Relaxed structures: Fm-3m Pt(111) on P21/c Ba2TiO4(001)

14 cells of Pt(111) on 2 of Ba2TiO4(001), with [2-1-1] along [110]; the film is strained by +1.9% and −2.5% in the plane and +0.5% along its normal. The learned potential PET-MAD placed the film on the substrate, for up to three pairs of terminations. DFT then relaxed up to 6 Å on each side of the interface, with the rest of the substrate held and the rest of the film rigid, and the same atoms of each slab alone.

The interface (Ba32O64Pt84Ti16), relaxed in r2SCAN+rVV10:
196
Lattice="6.0955 7.6536 0 -6.0955 7.6536 0 0 0 48" pbc="T T F"
Ba 0.071 3.525 7.244
Ba 0.071 11.179 7.244
O -1.581 9.354 7.652
O 4.514 9.354 7.652
O -4.588 8.99 7.764
O 1.508 8.99 7.764
O 2.599 3.996 8.263
O -0.647 5.918 8.329
O 2.599 11.65 8.263
O -0.647 13.572 8.329
Ti -3.138 9.851 8.384
Ti 2.957 9.851 8.384
Ba -3.242 6.546 8.455
Ba 2.853 6.546 8.455
Ba -0.216 1.068 9.921
O 0.004 3.618 9.926
Ba -0.216 8.722 9.921
O 0.004 11.272 9.926
Ti -0.319 5.392 10.012
Ti -0.319 13.046 10.012
O -2.964 9.153 10.082
O 3.131 9.153 10.082
O -4.911 6.275 10.58
O 1.185 6.275 10.58
O -1.757 5.856 11.043
O 4.338 5.856 11.043
Ba 2.499 3.822 11.308
Ba 2.499 11.475 11.308
Ba -3.363 7.657 12.38
Ba 2.732 7.657 12.38
O 0.939 2.032 12.502
O 0.939 9.686 12.502
O -2.005 10.139 13.007
O 4.091 10.139 13.007
Ti -0.472 1.687 13.593
Ti -0.472 9.341 13.593
Ba -0.639 5.032 13.667
O -4.052 5.209 13.688
O 2.043 5.209 13.688
O -0.75 7.57 13.749
O 5.345 7.57 13.749
Ba -0.639 12.686 13.667
O -0.166 2.444 15.232
O -3.468 7.737 15.17
O 2.628 7.737 15.17
O -0.166 10.098 15.232
Ti -3.746 5.966 15.326
Ti 2.35 5.966 15.326
Ba -3.579 10.275 15.252
Ba 2.517 10.275 15.252
O -2.213 5.168 15.913
O 3.882 5.168 15.913
O 0.938 5.622 16.418
O 0.938 13.275 16.418
Ba -0.855 7.65 16.54
Ba 5.24 7.65 16.54
Ba -0.628 3.823 17.619
Ba -0.628 11.477 17.619
O -2.421 9.448 17.741
O 3.674 9.448 17.741
O 0.73 1.341 18.246
O 0.73 8.995 18.246
Ti -3.833 9.793 18.833
Ti 2.262 9.793 18.833
O -1.317 6.271 18.927
O 4.778 6.271 18.927
Ba -4 6.448 18.907
Ba 2.096 6.448 18.907
O 1.984 3.91 18.989
O 1.984 11.564 18.989
O -0.733 3.743 20.409
O -0.733 11.397 20.409
Ba -0.844 1.205 20.492
Ba -0.844 8.859 20.492
O -3.527 9.036 20.471
O 2.569 9.036 20.471
Ti -1.011 5.514 20.566
Ti -1.011 13.168 20.566
O 0.521 6.312 21.152
O 0.521 13.966 21.152
O -2.423 5.859 21.657
O 3.673 5.859 21.657
Ba 1.88 3.83 21.779
Ba 1.88 11.484 21.779
O 0.232 2.048 22.834
O 0.262 9.71 22.797
Ba -4.006 7.687 22.898
Ba 2.061 7.675 22.935
O -2.661 10.2 23.541
O 3.422 10.226 23.615
Ti -1.112 1.703 24.006
Ba -1.125 4.983 24.002
O -1.332 7.587 24.046
Ti -1.083 9.373 23.96
O 4.662 7.582 24.108
Ba -1.268 12.639 24.056
O 1.519 5.273 24.38
O 1.367 12.967 24.381
O -0.605 2.247 25.641
O -0.618 9.99 25.586
O -4.069 7.849 25.758
O 1.803 7.798 25.816
Ti -4.077 6.053 25.917
Ba 1.939 2.752 25.999
Ti 1.902 6.016 26.013
Ba 1.948 10.415 26.007
O -2.442 5.389 26.105
O 3.57 5.436 26.299
Ba 5.12 7.516 26.717
Ba -1.039 7.596 26.685
O 0.55 5.331 27.133
O 0.886 13.137 27.276
Pt 0.208 5.086 29.121
Pt 1.381 13.208 29.24
Pt -0.307 2.327 29.389
Pt 2.349 3.41 29.408
Pt -2.459 3.96 29.358
Pt 2.763 6.161 29.443
Pt -4.213 8.364 29.409
Pt 3.18 8.908 29.416
Pt -1.617 9.438 29.431
Pt 0.987 10.49 29.428
Pt -2.09 6.675 29.493
Pt 0.615 7.827 29.508
Pt -1.197 12.149 29.453
Pt 5.35 7.261 29.642
Pt 0.727 3.627 31.605
Pt -1.426 5.217 31.63
Pt 2.04 11.806 31.623
Pt -1.901 2.506 31.701
Pt 3.337 4.681 31.742
Pt 1.126 6.315 31.699
Pt -3.704 6.847 31.668
Pt -1.07 7.955 31.737
Pt -3.227 9.599 31.739
Pt -0.593 10.673 31.741
Pt 0.277 0.91 31.768
Pt 3.715 7.421 31.79
Pt 1.572 9.072 31.78
Pt -0.16 13.395 31.759
Pt -0.873 3.773 33.924
Pt 1.724 4.851 33.949
Pt -3.056 5.394 33.931
Pt 1.285 2.147 33.981
Pt 4.349 5.945 34.009
Pt -0.461 6.478 33.959
Pt -5.236 7.043 33.969
Pt 2.145 7.579 33.998
Pt -2.653 8.117 33.971
Pt 4.764 8.697 33.986
Pt -0.039 9.213 33.991
Pt 2.606 10.337 33.971
Pt -2.192 10.862 33.981
Pt 0.446 11.95 33.963
Pt -0.298 2.297 36.215
Pt 2.315 3.39 36.215
Pt -2.475 3.937 36.215
Pt 0.138 5.03 36.215
Pt 2.75 6.124 36.215
Pt -2.039 6.67 36.215
Pt 5.362 7.217 36.215
Pt 0.573 7.764 36.215
Pt -4.216 8.31 36.215
Pt 3.185 8.857 36.215
Pt -1.604 9.404 36.215
Pt 1.008 10.497 36.215
Pt -1.169 12.137 36.215
Pt 1.444 13.231 36.215
Pt 0.285 0.825 38.473
Pt -1.892 2.465 38.473
Pt 0.721 3.559 38.473
Pt 3.333 4.652 38.473
Pt -1.456 5.199 38.473
Pt 1.156 6.292 38.473
Pt -3.633 6.839 38.473
Pt 3.768 7.386 38.473
Pt -1.021 7.932 38.473
Pt 1.591 9.026 38.473
Pt -3.198 9.572 38.473
Pt -0.586 10.666 38.473
Pt 2.027 11.759 38.473
Pt -0.15 13.399 38.473
Pt 1.307 2.094 40.77
Pt -0.87 3.734 40.77
Pt 1.742 4.828 40.77
Pt -3.047 5.374 40.77
Pt 4.355 5.921 40.77
Pt -0.434 6.468 40.77
Pt -5.224 7.015 40.77
Pt 2.178 7.561 40.77
Pt -2.611 8.108 40.77
Pt 4.79 8.655 40.77
Pt 0.001 9.201 40.77
Pt 2.613 10.295 40.77
Pt -2.176 10.841 40.77
Pt 0.436 11.935 40.77

The strained slab of Fm-3m Pt(111) alone (Pt84), relaxed in r2SCAN+rVV10:
84
Lattice="6.0955 7.6536 0 -6.0955 7.6536 0 0 0 25.6" pbc="T T F"
Pt -0.345 2.363 7.153
Pt 2.267 3.456 7.153
Pt -2.522 4.003 7.153
Pt 0.09 5.096 7.153
Pt 2.703 6.189 7.153
Pt -2.087 6.736 7.153
Pt 5.315 7.283 7.153
Pt 0.526 7.83 7.153
Pt -4.264 8.376 7.153
Pt 3.138 8.923 7.152
Pt -1.651 9.47 7.154
Pt 0.962 10.563 7.153
Pt -1.215 12.203 7.154
Pt 1.397 13.296 7.153
Pt 0.236 0.867 9.441
Pt -1.942 2.507 9.441
Pt 0.671 3.6 9.441
Pt 3.284 4.693 9.441
Pt -1.506 5.24 9.441
Pt 1.106 6.333 9.441
Pt -3.682 6.881 9.441
Pt 3.719 7.427 9.441
Pt -1.07 7.974 9.441
Pt 1.542 9.067 9.441
Pt -3.247 9.614 9.441
Pt -0.634 10.707 9.441
Pt 1.978 11.801 9.441
Pt -0.199 13.441 9.441
Pt 1.265 2.108 11.689
Pt -0.913 3.747 11.689
Pt 1.7 4.841 11.688
Pt -3.089 5.388 11.689
Pt 4.312 5.935 11.689
Pt -0.477 6.481 11.689
Pt -5.266 7.028 11.689
Pt 2.135 7.574 11.688
Pt -2.654 8.122 11.689
Pt 4.747 8.668 11.688
Pt -0.041 9.215 11.689
Pt 2.571 10.308 11.689
Pt -2.218 10.855 11.689
Pt 0.394 11.949 11.689
Pt -0.324 2.263 13.929
Pt 2.288 3.356 13.929
Pt -2.501 3.903 13.929
Pt 0.111 4.996 13.929
Pt 2.723 6.09 13.929
Pt -2.066 6.636 13.929
Pt 5.336 7.183 13.929
Pt 0.546 7.73 13.929
Pt -4.243 8.276 13.929
Pt 3.159 8.823 13.929
Pt -1.631 9.37 13.929
Pt 0.982 10.463 13.929
Pt -1.195 12.103 13.929
Pt 1.417 13.197 13.929
Pt 0.259 0.791 16.187
Pt -1.918 2.431 16.187
Pt 0.694 3.525 16.187
Pt 3.307 4.618 16.187
Pt -1.483 5.165 16.187
Pt 1.13 6.258 16.187
Pt -3.66 6.805 16.187
Pt 3.742 7.352 16.187
Pt -1.047 7.898 16.187
Pt 1.565 8.992 16.187
Pt -3.224 9.538 16.187
Pt -0.612 10.632 16.187
Pt 2 11.725 16.187
Pt -0.177 13.365 16.187
Pt 1.281 2.06 18.484
Pt -0.896 3.7 18.484
Pt 1.716 4.794 18.484
Pt -3.073 5.34 18.484
Pt 4.328 5.887 18.484
Pt -0.461 6.434 18.484
Pt -5.25 6.981 18.484
Pt 2.151 7.527 18.484
Pt -2.638 8.074 18.484
Pt 4.764 8.621 18.484
Pt -0.026 9.167 18.484
Pt 2.587 10.261 18.484
Pt -2.203 10.807 18.484
Pt 0.41 11.901 18.484
